Relaxed structures: Fm-3m VH2(111) on Fm-3m Cu(111)

7 cells of VH2(111) on 9 of Cu(111), with [12-3] along [10-1]; the film is strained by −3.2% and −3.2% in the plane and +1.7% along its normal. The learned potential PET-MAD placed the film on the substrate, for up to three pairs of terminations. DFT then relaxed up to 6 Å on each side of the interface, with the rest of the substrate held and the rest of the film rigid, and the same atoms of each slab alone.

The interface (54 Cu, 56 H and 28 V atoms), relaxed in r2SCAN+rVV10:
138
Lattice="7.5718 0 0 -3.7859 6.5574 0 0 0 34.56" pbc="T T F"
Cu 1.262 0.724 6.928
Cu 3.786 0.724 6.928
Cu 6.31 0.724 6.928
Cu 0.001 2.909 6.928
Cu 2.524 2.909 6.928
Cu 5.048 2.909 6.928
Cu -1.261 5.095 6.928
Cu 1.262 5.095 6.928
Cu 3.786 5.095 6.928
Cu 0 1.452 8.956
Cu 2.524 1.452 8.956
Cu 5.048 1.452 8.956
Cu -1.262 3.638 8.956
Cu 1.262 3.638 8.956
Cu 3.786 3.638 8.956
Cu -2.524 5.824 8.956
Cu 0 5.824 8.956
Cu 2.524 5.824 8.956
Cu 0.005 0.002 10.988
Cu 2.529 0.002 10.988
Cu 5.053 0.002 10.988
Cu -1.257 2.188 10.988
Cu 1.267 2.188 10.988
Cu 3.791 2.188 10.988
Cu -2.519 4.374 10.988
Cu 0.005 4.374 10.988
Cu 2.529 4.374 10.988
Cu 1.258 0.719 13.037
Cu 3.787 0.729 13.041
Cu 6.312 0.741 13.039
Cu 0.017 2.912 13.041
Cu 2.526 2.91 13.029
Cu 5.059 2.917 13.031
Cu -1.256 5.098 13.045
Cu 1.266 5.105 13.046
Cu 3.785 5.106 13.032
Cu 3.785 3.648 15.043
Cu 2.479 1.437 15.075
Cu 0.002 1.46 15.116
Cu 5.029 1.478 15.092
Cu -1.221 3.621 15.084
Cu 1.29 3.66 15.096
Cu -2.535 5.804 15.101
Cu -0.005 5.835 15.1
Cu 2.523 5.883 15.087
Cu 5.005 0.028 17.149
Cu 3.644 2.203 17.063
Cu 5.109 4.247 17.084
Cu 0.033 4.393 17.146
Cu 2.61 4.489 17.082
Cu -1.283 6.531 17.148
Cu 0.085 0.011 17.197
Cu 6.259 2.101 17.183
Cu 1.211 2.282 17.181
H -0.064 1.484 18.704
H 2.704 2.375 18.718
H 5.347 3.44 18.731
H 3.11 5.187 18.728
H 4.808 0.517 18.792
H 0.455 4.31 18.8
H -1.655 6.171 18.792
V 6.415 0.223 19.517
V 1.577 1.153 19.517
V 4.345 2.122 19.528
V -0.606 3.066 19.517
V 2.064 3.897 19.529
V -2.825 4.979 19.528
V -0.058 5.854 19.548
H 3.213 0.88 20.169
H 5.937 1.793 20.192
H 0.987 2.681 20.192
H 3.716 3.666 20.166
H -1.183 4.624 20.169
H 1.567 5.503 20.169
H -3.332 6.521 20.196
H 6.415 0.231 21.342
H 1.56 1.165 21.343
H 4.261 2.112 21.347
H -0.609 3.051 21.342
H 2.097 3.975 21.346
H -2.78 4.917 21.346
H -0.07 5.855 21.351
V 3.18 0.86 22.015
V 5.881 1.799 22.013
V 1.014 2.728 22.014
V 3.716 3.668 22.018
V -1.155 4.609 22.013
V 1.551 5.539 22.012
V -3.318 6.478 22.014
H 4.801 0.546 22.663
H -0.07 1.483 22.662
H 2.635 2.418 22.665
H 5.339 3.358 22.664
H 0.469 4.291 22.663
H 3.173 5.229 22.664
H -1.694 6.17 22.663
H 3.175 0.856 23.825
H 5.88 1.793 23.825
H 1.012 2.73 23.825
H 3.716 3.667 23.825
H -1.151 4.603 23.825
H 1.553 5.54 23.825
H -3.315 6.477 23.825
V 4.796 0.546 24.469
V -0.071 1.483 24.469
V 2.633 2.419 24.469
V 5.337 3.356 24.469
V 0.47 4.293 24.469
V 3.174 5.23 24.469
V -1.694 6.167 24.469
H 6.421 0.232 25.124
H 1.553 1.168 25.124
H 4.258 2.105 25.124
H -0.61 3.042 25.124
H 2.094 3.979 25.124
H -2.773 4.915 25.124
H -0.069 5.852 25.124
H 4.8 0.538 26.28
H -0.067 1.475 26.28
H 2.637 2.411 26.28
H 5.341 3.348 26.28
H 0.473 4.285 26.28
H 3.178 5.222 26.28
H -1.69 6.158 26.28
V 6.425 0.225 26.882
V 1.557 1.162 26.882
V 4.261 2.099 26.882
V -0.607 3.035 26.882
V 2.098 3.972 26.882
V -2.77 4.909 26.882
V -0.066 5.846 26.882
H 3.181 0.849 27.716
H 5.885 1.786 27.716
H 1.017 2.723 27.716
H 3.721 3.66 27.716
H -1.146 4.596 27.716
H 1.558 5.533 27.716
H -3.309 6.47 27.716

The strained slab of Fm-3m VH2(111) alone (56 H and 28 V atoms), relaxed in r2SCAN+rVV10:
84
Lattice="7.5718 0 0 -3.7859 6.5574 0 0 0 22.4" pbc="T T F"
H 4.801 0.552 6.62
H -0.066 1.488 6.621
H 2.638 2.425 6.621
H 5.342 3.362 6.621
H 0.475 4.299 6.621
H 3.179 5.236 6.622
H -1.689 6.172 6.62
V 6.423 0.239 7.501
V 1.556 1.176 7.501
V 4.26 2.113 7.501
V -0.608 3.05 7.501
V 2.097 3.986 7.501
V -2.771 4.923 7.501
V -0.067 5.86 7.5
H 3.178 0.864 8.115
H 5.882 1.801 8.115
H 1.015 2.737 8.115
H 3.719 3.674 8.115
H -1.148 4.611 8.115
H 1.555 5.548 8.115
H -3.312 6.485 8.115
H 6.421 0.241 9.274
H 1.554 1.178 9.274
H 4.258 2.114 9.274
H -0.61 3.051 9.274
H 2.094 3.988 9.274
H -2.773 4.925 9.274
H -0.069 5.862 9.274
V 3.176 0.866 9.955
V 5.88 1.803 9.955
V 1.013 2.739 9.955
V 3.717 3.676 9.955
V -1.15 4.613 9.955
V 1.554 5.55 9.955
V -3.314 6.486 9.955
H 4.799 0.553 10.61
H -0.069 1.49 10.61
H 2.635 2.427 10.61
H 5.34 3.364 10.61
H 0.472 4.301 10.61
H 3.176 5.237 10.61
H -1.691 6.174 10.61
H 3.175 0.864 11.776
H 5.88 1.801 11.776
H 1.012 2.738 11.776
H 3.716 3.675 11.776
H -1.151 4.612 11.776
H 1.553 5.548 11.776
H -3.315 6.485 11.776
V 4.796 0.554 12.421
V -0.071 1.491 12.421
V 2.633 2.428 12.421
V 5.337 3.364 12.421
V 0.47 4.301 12.421
V 3.174 5.238 12.421
V -1.694 6.175 12.421
H 6.421 0.24 13.075
H 1.553 1.177 13.075
H 4.258 2.113 13.075
H -0.61 3.05 13.075
H 2.094 3.987 13.075
H -2.773 4.924 13.075
H -0.069 5.86 13.075
H 4.8 0.546 14.232
H -0.067 1.483 14.232
H 2.637 2.42 14.232
H 5.341 3.356 14.232
H 0.473 4.293 14.232
H 3.178 5.23 14.232
H -1.69 6.167 14.232
V 6.425 0.233 14.834
V 1.557 1.17 14.834
V 4.261 2.107 14.834
V -0.607 3.044 14.834
V 2.098 3.98 14.834
V -2.77 4.917 14.834
V -0.066 5.854 14.834
H 3.181 0.858 15.668
H 5.885 1.794 15.668
H 1.017 2.731 15.668
H 3.721 3.668 15.668
H -1.146 4.604 15.668
H 1.558 5.541 15.668
H -3.309 6.478 15.668
